Relaxed structures from a DFT study of Cl substituting for Sc at the Σ11 (113)[1-10] symmetric tilt grain boundary in L12 Al3Sc

They can include metastable forms and reference structures, such as a clean host or a free molecule. Learned potentials proposed many of the starting structures, and made any amorphous part.

A bicrystal and its third vector (Al132ClSc43), relaxed in r2SCAN:
176
Lattice="11.5587 0 -0.0008 -2.8897 9.5839 0.0001 -0.0019 -0.0004 27.6671" pbc="T T T"
Al 4.334 4.71 0
Al 10.113 4.709 0
Sc 1.445 4.839 0
Sc 7.223 4.837 0.002
Al 0.03 9.57 0
Al 2.856 9.569 0.001
Al 5.811 9.571 0.001
Al 8.637 9.57 0
Al -0.01 2.576 1.354
Al 2.897 2.578 1.353
Al 5.77 2.577 1.355
Al 8.677 2.577 1.353
Al 1.444 7.408 1.387
Al 7.224 7.408 1.386
Sc -1.444 7.4 1.472
Sc 4.333 7.399 1.47
Sc 4.333 0.416 2.613
Sc 10.113 0.416 2.615
Al 1.444 0.47 2.558
Al 7.222 0.469 2.56
Al 0.008 5.193 2.553
Al 2.878 5.195 2.556
Al 5.789 5.194 2.555
Al 8.658 5.194 2.553
Sc 1.444 3.053 3.837
Al 4.334 3.052 3.81
Sc 7.223 3.051 3.836
Al 10.113 3.051 3.809
Al 8.669 7.849 3.849
Al 0.001 7.849 3.855
Al 2.888 7.848 3.855
Al 5.778 7.846 3.851
Sc -1.446 5.664 5.036
Sc 4.334 5.661 5.045
Al 7.225 5.669 5.047
Al 0.002 0.876 5.068
Al 2.888 0.877 5.07
Al 5.78 0.876 5.071
Al 8.665 0.874 5.067
Al 1.443 5.671 5.053
Al -0.001 3.496 6.308
Al 2.887 3.493 6.31
Al 5.78 3.491 6.31
Al 8.668 3.496 6.308
Al -1.444 8.275 6.315
Sc 1.444 8.287 6.317
Al 4.333 8.276 6.314
Sc 7.224 8.281 6.303
Sc 1.443 1.307 7.531
Sc 7.225 1.31 7.531
Al 10.113 1.315 7.531
Al -0.003 6.094 7.533
Al 2.89 6.096 7.538
Al 5.779 6.094 7.538
Al 8.669 6.093 7.534
Al 4.335 1.321 7.552
Al 1.453 3.916 8.797
Sc 4.335 3.932 8.791
Al 7.215 3.919 8.803
Sc 10.113 3.924 8.803
Al -0.002 8.721 8.782
Al 2.892 8.719 8.781
Al 5.779 8.715 8.764
Al 8.668 8.717 8.763
Al 0.007 1.743 9.993
Al 8.663 1.742 9.994
Al -1.442 6.534 10.022
Sc 1.443 6.542 9.991
Al 4.331 6.518 10.035
Sc 7.225 6.551 10
Al 2.913 1.749 10.052
Al 5.754 1.747 10.055
Sc -1.468 9.155 11.212
Sc 4.356 9.151 11.212
Al 2.909 4.346 11.313
Al 0.016 4.388 11.282
Al 5.756 4.351 11.323
Al 8.657 4.396 11.287
Al 7.224 9.133 11.274
Al 1.441 9.183 11.319
Al 1.492 2.181 12.443
Al 7.184 2.184 12.447
Sc 10.117 2.197 12.371
Al -0.004 6.986 12.457
Al 2.873 7.002 12.463
Al 5.784 7.024 12.484
Al 8.681 7.011 12.477
Cl 4.327 2.13 12.872
Al 0 0.04 13.828
Al 8.661 0.048 13.831
Sc 1.415 4.774 13.832
Sc 7.253 4.789 13.837
Al -1.445 4.859 13.82
Al 4.339 4.976 13.835
Al -0.138 9.423 13.836
Al 3.023 9.452 13.84
Al 1.405 2.179 15.175
Sc 4.33 2.171 15.249
Al 7.254 2.185 15.175
Al -0.033 6.972 15.19
Al 2.917 7.003 15.19
Al 5.763 7.043 15.183
Al 8.676 7.017 15.186
Sc 10.11 2.181 15.317
Al 5.775 4.385 16.349
Al 1.441 9.125 16.334
Al 0.008 4.382 16.387
Al 2.883 4.381 16.351
Al 8.659 4.39 16.387
Al 7.221 9.118 16.403
Sc -1.452 9.167 16.447
Sc 4.335 9.186 16.456
Al -1.45 6.534 17.644
Al 4.332 6.535 17.627
Al 0 1.74 17.685
Al 2.88 1.737 17.666
Al 5.779 1.744 17.667
Al 8.662 1.746 17.686
Sc 1.445 6.542 17.653
Sc 7.216 6.531 17.659
Al 1.441 3.921 18.875
Sc 4.33 3.928 18.853
Al 7.22 3.921 18.879
Sc 10.111 3.924 18.869
Al -0.004 8.712 18.891
Al 2.884 8.715 18.891
Al 5.781 8.712 18.899
Al 8.662 8.709 18.898
Sc 1.443 1.307 20.129
Al 4.33 1.316 20.125
Sc 7.219 1.308 20.13
Al 10.11 1.313 20.139
Al -0.002 6.094 20.129
Al 2.886 6.093 20.123
Al 5.774 6.091 20.127
Al 8.665 6.094 20.132
Al -0.003 3.496 21.361
Al 2.885 3.493 21.356
Al 5.775 3.492 21.358
Al 8.664 3.496 21.361
Al -1.448 8.274 21.353
Sc 1.441 8.282 21.357
Al 4.329 8.274 21.352
Sc 7.219 8.278 21.364
Al -0.002 0.875 22.599
Al 2.885 0.877 22.596
Al 5.777 0.876 22.596
Al 8.662 0.874 22.599
Sc -1.45 5.664 22.627
Al 1.44 5.668 22.616
Sc 4.331 5.663 22.62
Al 7.22 5.667 22.618
Sc 1.44 3.051 23.828
Sc 7.219 3.051 23.829
Al -0.003 7.847 23.814
Al 2.885 7.846 23.812
Al 5.775 7.845 23.815
Al 8.664 7.847 23.816
Al 4.33 3.052 23.854
Al 10.109 3.052 23.859
Sc 4.329 0.417 25.051
Sc 10.109 0.415 25.053
Al 1.441 0.468 25.107
Al 7.219 0.469 25.106
Al 0.005 5.193 25.113
Al 2.874 5.194 25.11
Al 5.785 5.193 25.113
Al 8.654 5.193 25.114
Sc -1.449 7.4 26.195
Sc 4.33 7.399 26.196
Al -0.013 2.576 26.313
Al 2.893 2.577 26.312
Al 5.765 2.578 26.311
Al 8.673 2.576 26.313
Al 1.441 7.408 26.28
Al 7.219 7.406 26.282

A bicrystal and its third vector (Al66ClSc21), relaxed in r2SCAN:
88
Lattice="5.7793 0 0 2.8897 9.5839 -0.0108 0.0001 -0.0311 27.6534" pbc="T T T"
Al 4.335 4.701 0.002
Sc 7.224 4.831 0.002
Al 5.812 9.566 0.003
Al 8.637 9.566 0.004
Al 2.897 2.572 1.356
Al 5.772 2.572 1.356
Al 7.224 7.403 1.391
Sc 4.335 7.394 1.473
Sc 4.335 0.413 2.618
Al 1.445 0.464 2.568
Al 2.881 5.189 2.557
Al 5.788 5.19 2.557
Sc 1.445 3.048 3.841
Al 4.335 3.046 3.812
Al 2.889 7.845 3.858
Al 5.78 7.845 3.858
Sc 4.335 5.656 5.041
Al 2.89 0.871 5.07
Al 5.78 0.871 5.07
Al 7.224 5.667 5.051
Al 2.887 3.488 6.31
Al 5.783 3.488 6.31
Al 4.335 8.273 6.315
Sc 7.224 8.282 6.32
Sc 1.445 1.305 7.526
Al 2.893 6.091 7.534
Al 5.777 6.091 7.534
Al 4.335 1.312 7.553
Al 1.445 3.912 8.801
Sc 4.335 3.921 8.789
Al 2.895 8.722 8.776
Al 5.774 8.722 8.776
Al 2.91 1.733 10.041
Al 5.759 1.733 10.041
Al 4.335 6.516 10.013
Sc 7.224 6.568 9.98
Sc 4.335 9.107 11.215
Al 2.888 4.363 11.269
Al 5.781 4.363 11.269
Al 7.224 9.195 11.344
Al 1.446 2.127 12.444
Al 2.885 6.961 12.462
Al 5.785 6.961 12.462
Cl 4.334 2.37 12.882
Sc 7.224 4.794 13.845
Al 4.335 4.926 13.824
Al 2.96 9.421 13.841
Al 5.71 9.42 13.841
Al 1.445 2.13 15.163
Al 2.914 6.969 15.201
Al 5.756 6.969 15.201
Sc 4.335 2.097 15.254
Al 2.892 4.316 16.347
Al 5.777 4.316 16.347
Al 7.225 9.064 16.383
Sc 4.335 9.128 16.455
Al 4.335 6.473 17.629
Sc 7.224 6.464 17.648
Al 2.882 1.681 17.676
Al 5.787 1.681 17.676
Sc 4.335 3.86 18.847
Al 1.445 3.855 18.876
Al 2.886 8.646 18.892
Al 5.784 8.646 18.892
Sc 1.445 1.244 20.125
Al 4.335 1.249 20.124
Al 2.89 6.025 20.119
Al 5.78 6.025 20.119
Al 4.335 8.209 21.346
Al 2.891 3.427 21.35
Al 5.779 3.427 21.35
Sc 7.224 8.213 21.353
Al 2.888 0.811 22.589
Al 5.781 0.811 22.589
Sc 4.335 5.597 22.614
Al 7.224 5.603 22.605
Sc 1.445 2.984 23.819
Al 4.335 2.986 23.848
Al 2.886 7.778 23.805
Al 5.783 7.778 23.805
Sc 4.335 0.349 25.043
Al 1.445 0.402 25.094
Al 2.88 5.128 25.102
Al 5.79 5.128 25.102
Sc 4.335 7.334 26.186
Al 2.898 2.51 26.302
Al 5.771 2.51 26.302
Al 7.224 7.34 26.271
